Relaxed surfaces of Nb2Ti3SnO13 (P2/m)

Miller indices refer to the conventional cell with roughly a = 12.7 Å, b = 3.9 Å, c = 10.5 Å, beta = 100.9°. A slab's termination, or an adsorbate's site, needn't be the most stable one. Unless it was free, the lattice is the bulk crystal's, which may come from another functional.

A (001) slab with H2O added as an adsorbate (2 H, 8 Nb, 53 O, 4 Sn and 12 Ti atoms), relaxed in r2SCAN+U with the first 28 atoms held:
79
Lattice="7.6416 0 0 0 12.578 0 0 0 23.4304" pbc="T T F"
O 3.819 8.148 6.088
O 7.64 8.149 6.088
O 1.909 10.609 6.063
O 5.73 10.609 6.064
O 1.911 1.952 6.338
O 5.732 1.953 6.337
O 1.909 5.911 6.334
O 5.731 5.912 6.337
O 0 4.277 6.418
O 3.821 4.277 6.414
O -0.001 12.233 6.393
O 3.82 12.234 6.393
Sn 3.819 10.13 6.481
Sn 7.64 10.131 6.482
Nb -0.001 6.356 6.73
Nb 3.82 6.355 6.73
Ti 1.909 0.164 6.78
Ti 5.73 0.165 6.78
Ti 1.909 3.739 6.81
Ti 5.73 3.739 6.81
O 3.818 10.003 8.441
O 7.639 10.002 8.441
O 1.91 0.04 8.499
O 5.73 0.042 8.498
O 1.913 3.814 8.518
O 5.728 3.812 8.518
O 0.001 6.468 8.48
O 3.818 6.466 8.48
Nb 0 10.115 10.27
Nb 3.821 10.116 10.269
Ti 5.727 0.136 10.447
Ti 1.908 0.132 10.484
O 1.906 1.932 10.48
O 5.732 1.934 10.462
Ti 1.909 3.729 10.47
Ti 5.73 3.731 10.473
O 3.82 4.255 10.476
O 7.638 4.255 10.473
O 1.908 5.945 10.458
O 5.729 5.941 10.46
O 3.822 8.221 10.459
O 7.641 8.22 10.459
O 1.91 10.5 10.479
O 5.731 10.507 10.459
O 0.001 12.188 10.465
O 3.819 12.189 10.455
Nb 3.818 6.331 10.657
Nb 7.639 6.331 10.657
O 1.925 0.05 12.446
O 5.717 0.059 12.404
O 5.728 3.82 12.437
O 1.906 3.857 12.419
O 3.846 9.967 12.44
O 7.62 9.958 12.443
O 3.82 6.446 12.489
O 7.636 6.445 12.489
Ti 5.735 0.124 14.111
Ti 1.904 3.73 14.134
Ti 1.894 0.126 14.176
Ti 5.727 3.701 14.152
Nb 0 10.081 14.191
Nb 3.827 10.081 14.189
Sn 3.82 6.319 14.447
Sn 7.634 6.32 14.447
O 3.816 4.215 14.542
O 7.636 4.218 14.543
O 1.913 10.508 14.548
O 3.844 12.156 14.537
O 7.627 12.163 14.487
O 1.889 1.949 14.577
O 5.725 1.911 14.61
O 5.735 10.523 14.599
O 3.826 8.296 14.849
O 1.906 5.844 14.865
O 5.726 5.835 14.874
O 7.637 8.294 14.851
O 2.022 0.097 16.556
H 2.987 0.08 16.596
H 1.793 1.03 16.655

A (001) slab with H2O added as an adsorbate (2 H, 8 Nb, 53 O, 4 Sn and 12 Ti atoms), relaxed in r2SCAN+U with the first 28 atoms held:
79
Lattice="7.6416 0 0 0 12.578 0 0 0 23.4304" pbc="T T F"
O 3.819 8.148 6.088
O 7.64 8.149 6.088
O 1.909 10.609 6.063
O 5.73 10.609 6.064
O 1.911 1.952 6.338
O 5.732 1.953 6.337
O 1.909 5.911 6.334
O 5.731 5.912 6.337
O 0 4.277 6.418
O 3.821 4.277 6.414
O -0.001 12.233 6.393
O 3.82 12.234 6.393
Sn 3.819 10.13 6.481
Sn 7.64 10.131 6.482
Nb -0.001 6.356 6.73
Nb 3.82 6.355 6.73
Ti 1.909 0.164 6.78
Ti 5.73 0.165 6.78
Ti 1.909 3.739 6.81
Ti 5.73 3.739 6.81
O 3.818 10.003 8.441
O 7.639 10.002 8.441
O 1.91 0.04 8.499
O 5.73 0.042 8.498
O 1.913 3.814 8.518
O 5.728 3.812 8.518
O 0.001 6.468 8.48
O 3.818 6.466 8.48
Nb 0.001 10.112 10.283
Nb 3.825 10.114 10.269
Ti 1.91 0.134 10.446
Ti 5.733 0.134 10.449
O 3.821 12.186 10.449
O 1.917 1.933 10.459
O 5.735 1.933 10.456
Ti 1.918 3.727 10.479
Ti 5.738 3.728 10.478
O 0.005 4.251 10.474
O 3.821 4.253 10.48
O 1.914 5.948 10.457
O 5.733 5.932 10.46
O 3.877 8.219 10.455
O 7.627 8.222 10.48
O 1.91 10.494 10.464
O 5.732 10.509 10.478
O 0.002 12.189 10.451
Nb 0 6.325 10.654
Nb 3.824 6.328 10.658
O 1.909 0.06 12.401
O 5.729 0.075 12.402
O 1.911 3.818 12.434
O 5.735 3.814 12.432
O 3.79 9.963 12.433
O 0.004 6.417 12.482
O 3.814 6.445 12.489
O 0.012 9.999 12.49
Ti 1.906 0.126 14.108
Ti 5.727 0.128 14.11
Ti 1.917 3.693 14.153
Ti 5.728 3.693 14.151
Nb 3.81 10.088 14.182
Nb 7.629 10.079 14.259
Sn 0.003 6.289 14.438
Sn 3.82 6.314 14.447
O 0.001 4.196 14.545
O 3.823 4.206 14.538
O 5.708 10.544 14.542
O 3.816 12.175 14.508
O 7.636 12.195 14.527
O 1.915 1.91 14.606
O 5.721 1.911 14.607
O 1.918 10.555 14.6
O 0.018 8.258 14.827
O 3.808 8.299 14.85
O 1.915 5.821 14.88
O 5.73 5.83 14.868
O 7.587 10.33 16.698
H 0.245 11.231 16.862
H 0.609 9.744 17.074

A (001) slab with H2O added as an adsorbate (2 H, 8 Nb, 53 O, 4 Sn and 12 Ti atoms), relaxed in r2SCAN+U with the first 28 atoms held:
79
Lattice="7.6416 0 0 0 12.578 0 0 0 23.4304" pbc="T T F"
O 3.819 8.148 6.088
O 7.64 8.149 6.088
O 1.909 10.609 6.063
O 5.73 10.609 6.064
O 1.911 1.952 6.338
O 5.732 1.953 6.337
O 1.909 5.911 6.334
O 5.731 5.912 6.337
O 0 4.277 6.418
O 3.821 4.277 6.414
O -0.001 12.233 6.393
O 3.82 12.234 6.393
Sn 3.819 10.13 6.481
Sn 7.64 10.131 6.482
Nb -0.001 6.356 6.73
Nb 3.82 6.355 6.73
Ti 1.909 0.164 6.78
Ti 5.73 0.165 6.78
Ti 1.909 3.739 6.81
Ti 5.73 3.739 6.81
O 3.818 10.003 8.441
O 7.639 10.002 8.441
O 1.91 0.04 8.499
O 5.73 0.042 8.498
O 1.913 3.814 8.518
O 5.728 3.812 8.518
O 0.001 6.468 8.48
O 3.818 6.466 8.48
Nb 3.818 10.115 10.269
Nb 7.639 10.113 10.27
Ti 1.899 0.138 10.451
Ti 5.72 0.137 10.45
O 1.893 1.934 10.459
O 5.722 1.933 10.463
Ti 1.9 3.733 10.475
Ti 5.727 3.732 10.473
O 3.816 4.258 10.473
O 7.639 4.258 10.484
O 1.901 5.946 10.484
O 5.732 5.941 10.461
O 3.812 8.225 10.455
O 7.636 8.22 10.48
O 1.907 10.503 10.47
O 5.728 10.502 10.469
O 3.819 12.191 10.454
O 7.64 12.188 10.453
Nb 3.817 6.329 10.643
Nb 7.634 6.333 10.713
O 1.911 0.057 12.413
O 5.731 0.052 12.413
O 1.905 3.81 12.427
O 5.731 3.819 12.426
O 0 9.983 12.442
O 7.616 6.441 12.542
O 3.842 6.458 12.47
O 3.819 9.97 12.452
Ti 1.914 0.133 14.122
Ti 5.727 0.128 14.121
Ti 1.907 3.701 14.145
Ti 5.728 3.694 14.143
Nb 0.002 10.108 14.19
Nb 3.82 10.084 14.2
Sn 3.82 6.305 14.416
O 3.821 4.187 14.519
Sn 0.004 6.306 14.537
O 3.821 12.165 14.517
O 7.641 12.172 14.52
O 1.909 1.91 14.604
O 5.727 1.908 14.599
O 7.633 4.204 14.551
O 1.914 10.536 14.599
O 5.729 10.533 14.599
O 1.932 5.822 14.815
O 5.702 5.83 14.887
O 0.006 8.328 14.865
O 3.825 8.291 14.852
H 6.569 6.206 16.918
O 7.509 6.433 16.854
H 7.543 7.399 16.919

A (001) slab with NH3 added as an adsorbate (3 H, 1 N, 8 Nb, 52 O, 4 Sn and 12 Ti atoms), relaxed in r2SCAN+U with the first 28 atoms held:
80
Lattice="7.6416 0 0 0 12.578 0 0 0 23.4304" pbc="T T F"
O 3.819 8.148 6.088
O 7.64 8.149 6.088
O 1.909 10.609 6.063
O 5.73 10.609 6.064
O 1.911 1.952 6.338
O 5.732 1.953 6.337
O 1.909 5.911 6.334
O 5.731 5.912 6.337
O 0 4.277 6.418
O 3.821 4.277 6.414
O -0.001 12.233 6.393
O 3.82 12.234 6.393
Sn 3.819 10.13 6.481
Sn 7.64 10.131 6.482
Nb -0.001 6.356 6.73
Nb 3.82 6.355 6.73
Ti 1.909 0.164 6.78
Ti 5.73 0.165 6.78
Ti 1.909 3.739 6.81
Ti 5.73 3.739 6.81
O 3.818 10.003 8.441
O 7.639 10.002 8.441
O 1.91 0.04 8.499
O 5.73 0.042 8.498
O 1.913 3.814 8.518
O 5.728 3.812 8.518
O 0.001 6.468 8.48
O 3.818 6.466 8.48
Nb 0.009 10.118 10.267
Nb 3.83 10.116 10.267
Ti 5.729 0.137 10.445
Ti 1.909 0.131 10.508
O 1.91 1.934 10.493
O 5.73 1.936 10.463
Ti 1.91 3.728 10.468
Ti 5.732 3.733 10.471
O 3.821 4.256 10.474
O 7.64 4.255 10.472
O 5.731 5.938 10.457
O 1.91 5.953 10.456
O 3.845 8.22 10.454
O 7.637 8.221 10.456
O 1.911 10.497 10.476
O 5.731 10.509 10.461
O 0.002 12.187 10.461
O 3.822 12.188 10.463
Nb 3.817 6.331 10.654
Nb 7.638 6.333 10.654
O 5.734 0.06 12.404
O 5.733 3.819 12.438
O 1.912 3.886 12.415
O 3.832 9.957 12.438
O 7.626 9.957 12.44
O 1.91 0.03 12.454
O 3.825 6.453 12.487
O 7.631 6.452 12.487
Ti 5.732 0.123 14.109
Ti 1.912 3.745 14.127
Ti 1.91 0.144 14.202
Ti 5.732 3.702 14.152
Nb 3.82 10.082 14.186
Nb 7.64 10.082 14.187
Sn 3.827 6.325 14.443
Sn 7.636 6.325 14.444
O 1.91 1.963 14.543
O 0 4.222 14.545
O 3.823 4.221 14.545
O 3.842 12.153 14.51
O 7.62 12.154 14.513
O 5.73 1.911 14.617
O 1.91 10.488 14.586
O 5.73 10.517 14.6
O 5.732 5.838 14.879
O 1.911 5.855 14.865
O 3.831 8.298 14.861
O 7.631 8.298 14.862
N 1.918 0.13 16.56
H 2.751 0.627 16.851
H 1.112 0.665 16.861
H 1.9 11.808 17.022

A (001) slab with NH3 added as an adsorbate (3 H, 1 N, 8 Nb, 52 O, 4 Sn and 12 Ti atoms), relaxed in r2SCAN+U with the first 28 atoms held:
80
Lattice="7.6416 0 0 0 12.578 0 0 0 23.4304" pbc="T T F"
O 3.819 8.148 6.088
O 7.64 8.149 6.088
O 1.909 10.609 6.063
O 5.73 10.609 6.064
O 1.911 1.952 6.338
O 5.732 1.953 6.337
O 1.909 5.911 6.334
O 5.731 5.912 6.337
O 0 4.277 6.418
O 3.821 4.277 6.414
O -0.001 12.233 6.393
O 3.82 12.234 6.393
Sn 3.819 10.13 6.481
Sn 7.64 10.131 6.482
Nb -0.001 6.356 6.73
Nb 3.82 6.355 6.73
Ti 1.909 0.164 6.78
Ti 5.73 0.165 6.78
Ti 1.909 3.739 6.81
Ti 5.73 3.739 6.81
O 3.818 10.003 8.441
O 7.639 10.002 8.441
O 1.91 0.04 8.499
O 5.73 0.042 8.498
O 1.913 3.814 8.518
O 5.728 3.812 8.518
O 0.001 6.468 8.48
O 3.818 6.466 8.48
Nb 3.811 10.115 10.27
Nb 7.636 10.111 10.287
Ti 1.89 0.133 10.444
Ti 5.713 0.133 10.445
O 3.815 12.186 10.442
O 1.89 1.933 10.455
O 5.711 1.933 10.459
Ti 1.898 3.727 10.477
Ti 5.717 3.727 10.475
O 7.632 4.249 10.472
O 3.814 4.252 10.482
O 1.904 5.933 10.461
O 5.721 5.946 10.45
O 0.001 8.221 10.484
O 3.76 8.219 10.457
O 1.901 10.51 10.473
O 5.723 10.496 10.468
O 7.633 12.191 10.453
Nb 7.634 6.323 10.648
Nb 3.811 6.331 10.655
O 1.924 0.072 12.398
O 5.713 0.063 12.399
O 1.905 3.811 12.435
O 5.729 3.818 12.435
O 3.826 9.966 12.436
O 3.827 6.448 12.489
O 7.631 6.404 12.477
O 7.629 10.005 12.495
Ti 1.904 0.126 14.104
Ti 5.731 0.123 14.106
Ti 1.914 3.687 14.152
Ti 5.722 3.688 14.152
Nb 3.819 10.088 14.186
Nb 7.636 10.075 14.274
Sn 3.819 6.309 14.443
Sn 7.638 6.277 14.43
O 3.818 4.201 14.538
O 7.639 4.189 14.549
O 3.816 12.166 14.515
O 7.638 12.202 14.492
O 1.916 1.907 14.612
O 5.717 1.906 14.609
O 1.923 10.541 14.583
O 5.71 10.547 14.597
O 7.637 8.243 14.812
O 1.912 5.823 14.874
O 5.725 5.821 14.882
O 3.82 8.296 14.861
N 0.003 10.282 16.73
H 0.039 11.25 17.025
H 0.805 9.799 17.115
H 6.812 9.859 17.121

A (001) slab with NH3 added as an adsorbate (3 H, 1 N, 8 Nb, 52 O, 4 Sn and 12 Ti atoms), relaxed in r2SCAN+U with the first 28 atoms held:
80
Lattice="7.6416 0 0 0 12.578 0 0 0 23.4304" pbc="T T F"
O 3.819 8.148 6.088
O 7.64 8.149 6.088
O 1.909 10.609 6.063
O 5.73 10.609 6.064
O 1.911 1.952 6.338
O 5.732 1.953 6.337
O 1.909 5.911 6.334
O 5.731 5.912 6.337
O 0 4.277 6.418
O 3.821 4.277 6.414
O -0.001 12.233 6.393
O 3.82 12.234 6.393
Sn 3.819 10.13 6.481
Sn 7.64 10.131 6.482
Nb -0.001 6.356 6.73
Nb 3.82 6.355 6.73
Ti 1.909 0.164 6.78
Ti 5.73 0.165 6.78
Ti 1.909 3.739 6.81
Ti 5.73 3.739 6.81
O 3.818 10.003 8.441
O 7.639 10.002 8.441
O 1.91 0.04 8.499
O 5.73 0.042 8.498
O 1.913 3.814 8.518
O 5.728 3.812 8.518
O 0.001 6.468 8.48
O 3.818 6.466 8.48
Nb 0.007 10.114 10.269
Nb 3.825 10.113 10.269
Ti 1.909 0.139 10.442
Ti 5.729 0.134 10.446
O 5.734 5.937 10.444
O 0.001 12.188 10.45
O 3.827 12.189 10.45
O 1.912 1.933 10.496
O 5.733 1.931 10.464
Ti 1.913 3.734 10.541
Ti 5.735 3.729 10.472
O 0.003 4.255 10.487
O 3.824 4.255 10.491
O 1.913 5.943 10.469
O 0.054 8.222 10.457
O 3.876 8.222 10.455
O 1.914 10.493 10.463
O 5.734 10.503 10.475
Nb 0.002 6.33 10.644
Nb 3.826 6.329 10.644
O 5.733 0.062 12.419
O 5.737 3.817 12.429
O 1.913 12.561 12.389
O 1.913 3.848 12.479
O 3.836 6.461 12.475
O 7.612 6.459 12.475
O 3.815 9.961 12.451
O 7.634 9.962 12.451
Ti 1.91 0.08 14.092
Ti 5.73 0.127 14.123
Ti 5.735 3.705 14.144
Ti 1.912 3.681 14.24
Nb 3.824 10.08 14.199
Nb 7.634 10.08 14.199
Sn -0.001 6.322 14.425
Sn 3.827 6.323 14.424
O 1.911 1.859 14.524
O 3.84 4.224 14.542
O 7.628 4.224 14.544
O 3.821 12.156 14.522
O 7.639 12.156 14.521
O 5.729 1.914 14.623
O 1.909 10.516 14.598
O 5.729 10.531 14.597
O 5.734 5.848 14.872
O 1.914 5.898 14.858
O 3.837 8.298 14.86
O 7.629 8.298 14.859
N 1.923 3.576 16.6
H 1.123 3.026 16.888
H 2.764 3.082 16.873
H 1.898 4.466 17.081

A (001) slab with NH3 added as an adsorbate (3 H, 1 N, 8 Nb, 52 O, 4 Sn and 12 Ti atoms), relaxed in r2SCAN+U with the first 28 atoms held:
80
Lattice="7.6416 0 0 0 12.578 0 0 0 23.4304" pbc="T T F"
O 3.819 8.148 6.088
O 7.64 8.149 6.088
O 1.909 10.609 6.063
O 5.73 10.609 6.064
O 1.911 1.952 6.338
O 5.732 1.953 6.337
O 1.909 5.911 6.334
O 5.731 5.912 6.337
O 0 4.277 6.418
O 3.821 4.277 6.414
O -0.001 12.233 6.393
O 3.82 12.234 6.393
Sn 3.819 10.13 6.481
Sn 7.64 10.131 6.482
Nb -0.001 6.356 6.73
Nb 3.82 6.355 6.73
Ti 1.909 0.164 6.78
Ti 5.73 0.165 6.78
Ti 1.909 3.739 6.81
Ti 5.73 3.739 6.81
O 3.818 10.003 8.441
O 7.639 10.002 8.441
O 1.91 0.04 8.499
O 5.73 0.042 8.498
O 1.913 3.814 8.518
O 5.728 3.812 8.518
O 0.001 6.468 8.48
O 3.818 6.466 8.48
Nb 0 10.112 10.271
Nb 3.821 10.115 10.268
Ti 1.907 0.138 10.45
Ti 5.728 0.138 10.451
O 1.904 1.933 10.457
O 5.733 1.933 10.46
Ti 1.905 3.733 10.472
Ti 5.736 3.733 10.471
O 3.819 4.259 10.474
O 7.64 4.258 10.484
O 1.903 5.944 10.481
O 5.736 5.943 10.474
O 0.005 8.218 10.492
O 3.825 8.226 10.452
O 1.91 10.503 10.469
O 5.73 10.503 10.469
O 3.82 12.193 10.456
O 7.641 12.188 10.453
Nb 3.818 6.329 10.636
Nb 7.638 6.332 10.734
O 1.909 0.062 12.415
O 5.731 0.061 12.416
O 1.9 3.807 12.422
O 5.739 3.813 12.426
O 7.638 9.999 12.439
O 3.824 6.464 12.463
O 3.819 9.969 12.453
O 7.631 6.426 12.563
Ti 1.913 0.135 14.124
Ti 5.727 0.135 14.124
Ti 1.908 3.7 14.139
Ti 5.732 3.699 14.141
Nb 3.819 10.087 14.2
Nb 7.64 10.113 14.188
Sn 3.82 6.305 14.404
O 3.819 4.178 14.515
O 3.819 12.17 14.523
O 7.641 12.182 14.53
O 1.909 1.912 14.615
O 5.728 1.912 14.615
O 0 4.194 14.575
Sn 7.64 6.318 14.575
O 1.913 10.542 14.601
O 5.726 10.543 14.601
O 1.942 5.82 14.838
O 5.696 5.818 14.85
O 7.64 8.341 14.843
O 3.822 8.294 14.858
N 0.005 6.266 16.868
H 0.205 5.315 17.158
H 6.738 6.54 17.22
H 0.713 6.89 17.236

A (001) slab with NH3 added as an adsorbate (3 H, 1 N, 8 Nb, 52 O, 4 Sn and 12 Ti atoms), relaxed in r2SCAN+U with the first 28 atoms held:
80
Lattice="7.6416 0 0 0 12.578 0 0 0 23.4304" pbc="T T F"
O 3.819 8.148 6.088
O 7.64 8.149 6.088
O 1.909 10.609 6.063
O 5.73 10.609 6.064
O 1.911 1.952 6.338
O 5.732 1.953 6.337
O 1.909 5.911 6.334
O 5.731 5.912 6.337
O 0 4.277 6.418
O 3.821 4.277 6.414
O -0.001 12.233 6.393
O 3.82 12.234 6.393
Sn 3.819 10.13 6.481
Sn 7.64 10.131 6.482
Nb -0.001 6.356 6.73
Nb 3.82 6.355 6.73
Ti 1.909 0.164 6.78
Ti 5.73 0.165 6.78
Ti 1.909 3.739 6.81
Ti 5.73 3.739 6.81
O 3.818 10.003 8.441
O 7.639 10.002 8.441
O 1.91 0.04 8.499
O 5.73 0.042 8.498
O 1.913 3.814 8.518
O 5.728 3.812 8.518
O 0.001 6.468 8.48
O 3.818 6.466 8.48
Nb 3.819 10.116 10.268
Nb 7.64 10.112 10.27
Ti 1.901 0.137 10.45
Ti 5.723 0.138 10.451
O 1.898 1.933 10.458
O 5.726 1.933 10.46
Ti 1.9 3.733 10.471
Ti 5.73 3.732 10.471
O 3.818 4.259 10.474
O 7.639 4.258 10.484
O 1.902 5.943 10.479
O 5.735 5.944 10.477
O 3.819 8.226 10.452
O 7.639 8.218 10.492
O 1.908 10.503 10.469
O 5.728 10.502 10.47
O 3.819 12.192 10.456
O 7.64 12.188 10.452
Nb 3.818 6.33 10.636
Nb 7.638 6.332 10.732
O 1.909 0.061 12.416
O 5.732 0.061 12.416
O 1.9 3.808 12.424
O 5.74 3.81 12.425
O 7.641 10 12.439
O 3.818 6.464 12.463
O 3.819 9.969 12.454
O 7.639 6.426 12.562
Ti 1.913 0.134 14.123
Ti 5.727 0.134 14.124
Ti 1.909 3.697 14.14
Ti 5.732 3.699 14.14
Nb 3.819 10.086 14.201
Nb 7.64 10.113 14.188
Sn 3.82 6.304 14.403
O 3.82 4.177 14.515
O 3.82 12.168 14.523
O 7.64 12.181 14.53
O 1.911 1.911 14.615
O 5.727 1.911 14.615
O 7.641 4.195 14.577
Sn -0.001 6.316 14.573
O 1.913 10.54 14.603
O 5.726 10.54 14.602
O 1.944 5.817 14.845
O 5.696 5.82 14.845
O 0.001 8.34 14.843
O 3.82 8.291 14.86
N 0.006 6.29 16.866
H 0.025 5.325 17.177
H 6.814 6.743 17.219
H 0.827 6.769 17.213

A (001) slab (8 Nb, 52 O, 4 Sn and 12 Ti atoms), relaxed in r2SCAN+U with the first 28 atoms held:
76
Lattice="7.6416 0 0 0 12.578 0 0 0 23.4304" pbc="T T F"
O 3.819 8.148 6.088
O 7.64 8.149 6.088
O 1.909 10.609 6.063
O 5.73 10.609 6.064
O 1.911 1.952 6.338
O 5.732 1.953 6.337
O 1.909 5.911 6.334
O 5.731 5.912 6.337
O 0 4.277 6.418
O 3.821 4.277 6.414
O -0.001 12.233 6.393
O 3.82 12.234 6.393
Sn 3.819 10.13 6.481
Sn 7.64 10.131 6.482
Nb -0.001 6.356 6.73
Nb 3.82 6.355 6.73
Ti 1.909 0.164 6.78
Ti 5.73 0.165 6.78
Ti 1.909 3.739 6.81
Ti 5.73 3.739 6.81
O 3.818 10.003 8.441
O 7.639 10.002 8.441
O 1.91 0.04 8.499
O 5.73 0.042 8.498
O 1.913 3.814 8.518
O 5.728 3.812 8.518
O 0.001 6.468 8.48
O 3.818 6.466 8.48
Nb 3.82 10.113 10.271
Nb 7.64 10.116 10.271
Ti 1.905 0.136 10.452
Ti 5.723 0.136 10.453
O 1.906 1.933 10.463
O 5.724 1.933 10.465
Ti 1.906 3.731 10.478
Ti 5.73 3.73 10.477
O 3.819 4.256 10.479
O 7.64 4.252 10.476
O 1.908 5.941 10.463
O 5.73 5.941 10.462
O 3.819 8.221 10.464
O 7.639 8.223 10.466
O 1.908 10.503 10.47
O 5.729 10.503 10.469
O 3.82 12.19 10.454
O 7.64 12.19 10.453
Nb 3.818 6.328 10.662
Nb 7.639 6.332 10.661
O 1.909 0.055 12.413
O 5.73 0.055 12.413
O 1.909 3.823 12.433
O 5.73 3.824 12.433
O 3.819 9.975 12.45
O 7.64 9.978 12.449
O 3.82 6.444 12.491
O 7.64 6.443 12.49
Ti 1.91 0.128 14.121
Ti 5.73 0.128 14.121
Ti 1.91 3.702 14.151
Ti 5.73 3.702 14.151
Nb 3.819 10.089 14.2
Nb 7.64 10.09 14.199
O 3.82 4.211 14.538
O 7.641 4.214 14.538
Sn 3.82 6.315 14.452
Sn 7.641 6.316 14.45
O 3.819 12.169 14.514
O 7.64 12.166 14.514
O 1.907 1.914 14.594
O 5.73 1.914 14.594
O 1.909 10.534 14.594
O 5.729 10.534 14.595
O 3.82 8.298 14.844
O 7.641 8.298 14.842
O 1.91 5.838 14.868
O 5.73 5.838 14.868
